Relaxed structures from a DFT study of In on Al's site at the prismatic stacking fault on (11-20) in AlN (P63mc)

They can include metastable forms and reference structures, such as a clean host or a free molecule. Learned potentials proposed many of the starting structures, and made any amorphous part.

A guest at one site (Al119InN120), relaxed in r2SCAN:
240
Lattice="9.9579 0 0 0 10.7633 0 -2.4895 0 23.4933" pbc="T T T"
In 0.014 0.898 0.718
N 3.06 0.898 0.718
Al 4.982 0.897 0.718
N 7.856 0.898 0.718
N 0.594 4.473 0.718
Al 2.497 4.487 0.718
N 5.583 4.485 0.718
Al 7.481 4.482 0.718
Al 0.013 6.271 0.718
N 3.086 6.283 0.718
Al 4.988 6.279 0.718
N 8.07 6.277 0.718
N 0.665 9.672 0.718
Al 2.536 9.829 0.718
N 5.533 9.847 0.718
Al 7.423 9.842 0.718
Al 2.537 1.812 2.307
N 5.533 1.802 2.29
Al 7.423 1.806 2.295
Al 0.01 3.622 2.308
N 3.097 3.612 2.278
Al 4.984 3.604 2.278
N 8.064 3.587 2.279
N 0.599 7.141 2.291
Al 2.498 7.168 2.281
N 5.581 7.168 2.276
Al 7.478 7.169 2.275
Al 0.01 8.925 2.291
N 3.096 8.958 2.293
Al 4.984 8.958 2.287
N 8.064 8.968 2.27
N 0.665 1.887 2.444
Al 4.984 0.891 3.846
N 8.063 0.903 3.83
Al 2.498 4.492 3.838
N 5.581 4.486 3.835
Al 7.478 4.488 3.836
N 3.093 6.282 3.837
Al 4.991 6.278 3.834
N 8.065 6.282 3.834
N 0.593 9.866 3.829
Al 2.497 9.865 3.834
N 5.583 9.864 3.831
Al 7.481 9.868 3.828
Al 0.01 0.904 3.88
N 3.097 0.89 3.851
N 0.599 4.504 3.859
Al 0.007 6.279 3.85
N 0.599 1.793 5.427
Al 2.498 1.795 5.397
N 5.581 1.792 5.393
Al 7.479 1.798 5.391
Al 0.012 3.586 5.398
N 3.088 3.589 5.388
Al 4.989 3.585 5.386
N 8.069 3.591 5.389
N 0.6 7.181 5.395
Al 2.501 7.18 5.388
N 5.578 7.175 5.387
Al 7.477 7.181 5.386
Al 0.01 8.971 5.391
N 3.088 8.973 5.39
Al 4.989 8.968 5.386
N 8.069 8.975 5.385
N 3.091 0.905 6.947
Al 4.988 0.888 6.94
N 8.066 0.904 6.943
N 0.6 4.481 6.947
Al 2.498 4.496 6.938
N 5.578 4.478 6.939
Al 7.477 4.496 6.937
Al 0.009 6.271 6.94
N 3.089 6.287 6.94
Al 4.987 6.27 6.936
N 8.068 6.288 6.938
N 0.6 9.86 6.944
Al 2.499 9.878 6.939
N 5.578 9.859 6.939
Al 7.476 9.877 6.936
Al 0.006 0.886 6.958
N 0.608 1.788 8.501
Al 2.5 1.817 8.499
N 5.587 1.787 8.49
Al 7.477 1.817 8.496
Al 0.01 3.568 8.499
N 3.097 3.597 8.489
Al 4.989 3.567 8.494
N 8.076 3.597 8.488
N 0.608 7.168 8.491
Al 2.5 7.198 8.495
N 5.587 7.168 8.487
Al 7.478 7.198 8.493
Al 0.01 8.947 8.497
Al 4.989 8.948 8.494
N 3.097 8.978 8.489
N 8.076 8.978 8.487
Al 0.016 0.894 10.019
Al 4.996 0.894 10.013
N 3.101 0.96 10.016
N 8.078 0.96 10.013
N 0.611 4.424 10.016
N 5.59 4.423 10.012
Al 2.506 4.489 10.013
Al 7.485 4.49 10.011
Al 0.017 6.277 10.014
N 3.1 6.343 10.013
Al 4.996 6.276 10.012
N 8.079 6.343 10.012
N 0.61 9.803 10.015
N 5.59 9.803 10.013
Al 2.506 9.87 10.013
Al 7.485 9.869 10.011
Al 2.507 0.893 11.816
Al 7.484 0.893 11.814
N 0.611 0.958 11.817
N 5.589 0.959 11.814
N 3.1 4.423 11.814
N 8.079 4.423 11.813
Al 0.017 4.49 11.816
Al 4.996 4.489 11.815
N 0.611 6.343 11.815
Al 2.506 6.276 11.816
N 5.59 6.343 11.814
Al 7.485 6.276 11.814
N 3.1 9.803 11.815
N 8.079 9.803 11.813
Al 0.017 9.868 11.817
Al 4.996 9.869 11.815
Al 0.01 1.816 13.332
N 3.097 1.786 13.339
Al 4.988 1.816 13.332
N 8.076 1.787 13.334
N 0.608 3.597 13.339
Al 2.499 3.567 13.333
N 5.586 3.597 13.338
Al 7.478 3.567 13.33
Al 0.01 7.198 13.334
N 3.097 7.167 13.34
Al 4.989 7.198 13.333
N 8.076 7.168 13.338
Al 2.499 8.947 13.334
Al 7.478 8.947 13.332
N 0.608 8.977 13.34
N 5.587 8.978 13.339
N 0.6 0.904 14.885
Al 2.498 0.887 14.889
N 5.578 0.904 14.885
Al 7.476 0.887 14.882
Al 0.008 4.495 14.889
N 3.089 4.478 14.887
Al 4.987 4.495 14.889
N 8.068 4.479 14.883
N 0.6 6.286 14.887
Al 2.498 6.269 14.89
N 5.578 6.286 14.887
Al 7.477 6.269 14.888
Al 0.008 9.877 14.889
N 3.089 9.859 14.888
Al 4.987 9.877 14.89
N 8.068 9.859 14.885
Al 0.01 1.797 16.434
N 3.089 1.793 16.435
Al 4.988 1.798 16.436
N 8.069 1.794 16.424
N 0.6 3.591 16.437
Al 2.5 3.586 16.439
N 5.578 3.591 16.437
Al 7.479 3.587 16.434
Al 0.01 7.178 16.439
N 3.089 7.174 16.438
Al 4.989 7.179 16.439
N 8.068 7.174 16.434
N 0.6 8.972 16.437
Al 2.499 8.967 16.439
N 5.578 8.972 16.438
Al 7.478 8.966 16.436
N 0.602 0.897 17.984
Al 2.5 0.896 17.987
N 5.577 0.897 17.987
Al 7.476 0.895 17.969
N -1.889 4.488 17.983
Al 0.01 4.487 17.989
N 3.089 4.485 17.992
Al 4.989 4.487 17.99
N 0.6 6.28 17.991
Al 2.499 6.278 17.992
N 5.578 6.281 17.992
Al 7.479 6.28 17.987
N -1.89 9.867 17.986
Al 0.01 9.869 17.989
N 3.089 9.866 17.992
Al 4.988 9.868 17.991
N -1.89 1.795 19.504
Al 0.008 1.793 19.533
N 3.091 1.794 19.538
Al 4.989 1.796 19.538
N 0.599 3.587 19.543
Al 2.499 3.587 19.544
N 5.579 3.588 19.542
Al 7.48 3.588 19.531
N -1.89 7.183 19.536
Al 0.011 7.178 19.542
N 3.089 7.178 19.544
Al 4.987 7.179 19.543
N 0.599 8.971 19.541
Al 2.499 8.97 19.544
N 5.579 8.972 19.545
Al 7.478 8.973 19.539
N 0.607 0.889 21.078
Al 2.495 0.892 21.084
N 5.574 0.902 21.1
Al 7.478 0.905 21.05
N -1.89 4.505 21.071
Al 0.008 4.491 21.092
N 3.091 4.487 21.094
Al 4.988 4.487 21.094
N 0.604 6.281 21.093
Al 2.501 6.279 21.096
N 5.576 6.281 21.096
Al 7.475 6.28 21.08
N -1.896 9.867 21.101
Al 0.008 9.865 21.096
N 3.093 9.864 21.099
Al 4.991 9.867 21.101
N -1.824 1.888 22.486
Al 0.047 1.812 22.623
N 3.044 1.802 22.64
Al 4.934 1.806 22.634
Al 7.479 3.623 22.622
N -1.891 7.141 22.639
Al 0.009 7.167 22.649
Al 7.478 8.925 22.639
N 0.607 8.957 22.637
Al 2.495 8.958 22.643
N 0.607 3.611 22.652
Al 2.495 3.604 22.652
N 5.574 3.586 22.651
N 3.091 7.168 22.654
Al 4.989 7.169 22.655
N 5.574 8.968 22.66

A guest at one site (Al119InN120), relaxed in r2SCAN:
240
Lattice="9.9579 0 0 0 10.7633 0 -2.4895 0 23.4933" pbc="T T T"
Al 0.006 0.886 0.733
N 3.085 0.896 0.717
Al 4.989 0.852 0.738
N 8.076 0.885 0.74
N 0.555 4.493 0.737
Al 2.445 4.497 0.742
Al 0.006 6.295 0.725
N 3.085 6.277 0.725
N 8.076 6.302 0.724
N 5.578 9.832 0.738
N 0.602 9.859 0.723
Al 2.5 9.86 0.722
Al 7.478 9.858 0.728
Al 7.516 4.503 0.754
Al 4.99 6.313 0.755
N 5.645 4.578 0.89
N 0.604 1.792 2.278
Al 2.502 1.795 2.275
N 5.573 1.794 2.276
Al 7.477 1.792 2.281
Al 0.006 3.582 2.293
N 3.085 3.593 2.277
Al 4.989 3.596 2.326
N 8.076 3.58 2.299
N 0.602 7.177 2.282
Al 2.499 7.178 2.283
N 5.579 7.195 2.306
Al 7.477 7.182 2.285
Al 0.012 8.97 2.281
N 3.087 8.972 2.281
Al 4.986 8.971 2.297
N 8.072 8.972 2.284
Al 0.01 0.897 3.833
N 3.09 0.901 3.831
Al 4.989 0.9 3.838
N 8.068 0.899 3.836
N 0.602 4.485 3.838
Al 2.5 4.487 3.838
Al 7.477 4.485 3.844
Al 0.01 6.277 3.833
N 3.09 6.28 3.834
Al 4.991 6.279 3.845
N 8.068 6.279 3.834
N 0.6 9.868 3.833
Al 2.498 9.87 3.833
N 5.579 9.873 3.841
Al 7.48 9.87 3.835
N 5.578 4.485 3.872
N 0.6 1.792 5.387
Al 2.499 1.797 5.385
N 5.579 1.793 5.392
Al 7.48 1.798 5.388
Al 0.011 3.586 5.39
N 3.088 3.59 5.391
Al 4.988 3.585 5.407
N 8.071 3.59 5.395
N 0.6 7.174 5.386
Al 2.5 7.18 5.386
N 5.58 7.177 5.395
Al 7.479 7.179 5.387
Al 0.01 8.968 5.385
N 3.089 8.974 5.386
Al 4.99 8.97 5.39
N 8.069 8.972 5.388
Al 0.009 0.887 6.935
N 3.089 0.905 6.937
Al 4.988 0.887 6.938
N 8.069 0.905 6.94
N 0.6 4.479 6.94
Al 2.497 4.496 6.938
Al 7.478 4.496 6.94
Al 0.009 6.27 6.935
N 3.089 6.287 6.938
Al 4.988 6.27 6.94
N 8.069 6.287 6.939
N 0.6 9.859 6.937
Al 2.498 9.877 6.935
N 5.579 9.86 6.941
Al 7.477 9.877 6.936
N 5.58 4.479 6.952
N 0.608 1.786 8.486
Al 2.5 1.816 8.492
N 5.587 1.786 8.488
Al 7.479 1.816 8.494
Al 0.01 3.566 8.494
N 3.097 3.596 8.487
Al 4.989 3.566 8.499
N 8.077 3.596 8.489
N 0.608 7.168 8.486
Al 2.5 7.199 8.492
N 5.587 7.169 8.489
Al 7.479 7.199 8.493
Al 0.01 8.948 8.492
Al 4.989 8.948 8.494
N 3.098 8.979 8.485
N 8.077 8.979 8.487
Al 0.017 0.894 10.01
Al 4.996 0.893 10.011
N 3.1 0.96 10.01
N 8.08 0.96 10.012
N 0.611 4.423 10.011
N 5.591 4.423 10.015
Al 2.506 4.489 10.009
Al 7.486 4.489 10.012
Al 0.017 6.277 10.01
N 3.101 6.343 10.01
Al 4.996 6.276 10.012
N 8.08 6.343 10.012
N 0.611 9.804 10.011
N 5.59 9.804 10.012
Al 2.507 9.87 10.009
Al 7.486 9.87 10.011
Al 2.507 0.893 11.812
Al 7.486 0.894 11.814
N 0.611 0.96 11.812
N 5.59 0.96 11.813
N 3.101 4.423 11.808
N 8.08 4.423 11.813
Al 0.017 4.489 11.812
Al 4.996 4.489 11.814
N 0.611 6.343 11.812
Al 2.507 6.276 11.811
N 5.59 6.343 11.813
Al 7.486 6.276 11.814
N 3.101 9.804 11.811
N 8.08 9.804 11.813
Al 0.017 9.87 11.813
Al 4.996 9.87 11.814
Al 0.01 1.816 13.331
N 3.097 1.786 13.335
Al 4.989 1.816 13.33
N 8.077 1.786 13.338
N 0.608 3.596 13.335
Al 2.499 3.566 13.324
N 5.588 3.596 13.335
Al 7.479 3.566 13.33
Al 0.01 7.198 13.331
N 3.098 7.169 13.334
Al 4.989 7.199 13.331
N 8.077 7.168 13.338
Al 2.5 8.948 13.329
Al 7.479 8.948 13.332
N 0.608 8.979 13.337
N 5.587 8.978 13.338
N 0.6 0.905 14.886
Al 2.498 0.887 14.885
N 5.579 0.904 14.884
Al 7.477 0.887 14.889
Al 0.008 4.496 14.885
N 3.09 4.479 14.872
Al 4.988 4.496 14.884
N 8.069 4.479 14.883
N 0.6 6.287 14.885
Al 2.499 6.27 14.883
N 5.579 6.287 14.885
Al 7.477 6.27 14.888
Al 0.009 9.877 14.888
N 3.09 9.86 14.882
Al 4.988 9.877 14.888
N 8.069 9.859 14.886
Al 0.01 1.797 16.438
N 3.09 1.793 16.431
Al 4.99 1.798 16.435
N 8.068 1.792 16.437
N 0.599 3.59 16.432
Al 2.498 3.585 16.416
N 5.582 3.59 16.429
Al 7.48 3.586 16.434
Al 0.01 7.179 16.437
N 3.09 7.177 16.428
Al 4.99 7.179 16.437
N 8.068 7.174 16.437
N 0.6 8.974 16.437
Al 2.5 8.97 16.434
N 5.579 8.972 16.436
Al 7.479 8.968 16.439
N 0.601 0.901 17.992
Al 2.5 0.9 17.985
N 5.578 0.899 17.988
Al 7.478 0.897 17.991
N -1.887 4.485 17.986
Al 0.01 4.487 17.985
N 3.089 4.485 17.951
Al 4.988 4.485 17.98
N 0.601 6.28 17.989
Al 2.502 6.279 17.978
N 5.578 6.278 17.99
Al 7.478 6.277 17.99
N -1.889 9.868 17.991
Al 0.009 9.87 17.99
N 3.09 9.873 17.983
Al 4.99 9.87 17.989
N -1.885 1.792 19.545
Al 0.013 1.795 19.548
N 3.083 1.794 19.547
Al 4.987 1.792 19.543
N 0.595 3.593 19.546
Al 2.499 3.596 19.497
N 5.587 3.58 19.525
Al 7.474 3.582 19.531
N -1.887 7.177 19.541
Al 0.01 7.178 19.541
N 3.089 7.195 19.517
Al 4.988 7.182 19.539
N 0.597 8.972 19.542
Al 2.497 8.971 19.527
N 5.583 8.972 19.539
Al 7.48 8.97 19.543
N 3.155 4.578 20.933
N 0.596 0.896 21.106
Al 2.5 0.852 21.086
N 5.586 0.885 21.084
Al 7.474 0.886 21.09
N -1.935 4.493 21.087
Al -0.045 4.497 21.081
Al 5.027 4.503 21.07
N 0.596 6.277 21.098
Al 2.5 6.313 21.068
N 5.587 6.302 21.099
Al 7.474 6.295 21.099
N 3.089 9.832 21.086
N -1.887 9.859 21.101
Al 0.01 9.86 21.101
Al 4.988 9.858 21.095
N 3.155 1.6 22.658
N -1.935 1.774 22.658
Al -0.045 1.769 22.658
Al 5.026 1.757 22.658
N 0.388 3.589 22.658
In 2.504 3.589 22.658
N 5.55 3.589 22.658
Al 7.472 3.588 22.658
N -1.885 7.176 22.658
Al 0.013 7.173 22.658
N 3.084 7.164 22.658
Al 4.987 7.178 22.658
N 0.602 8.967 22.658
Al 2.503 8.962 22.658
N 5.576 8.974 22.658
Al 7.478 8.97 22.658
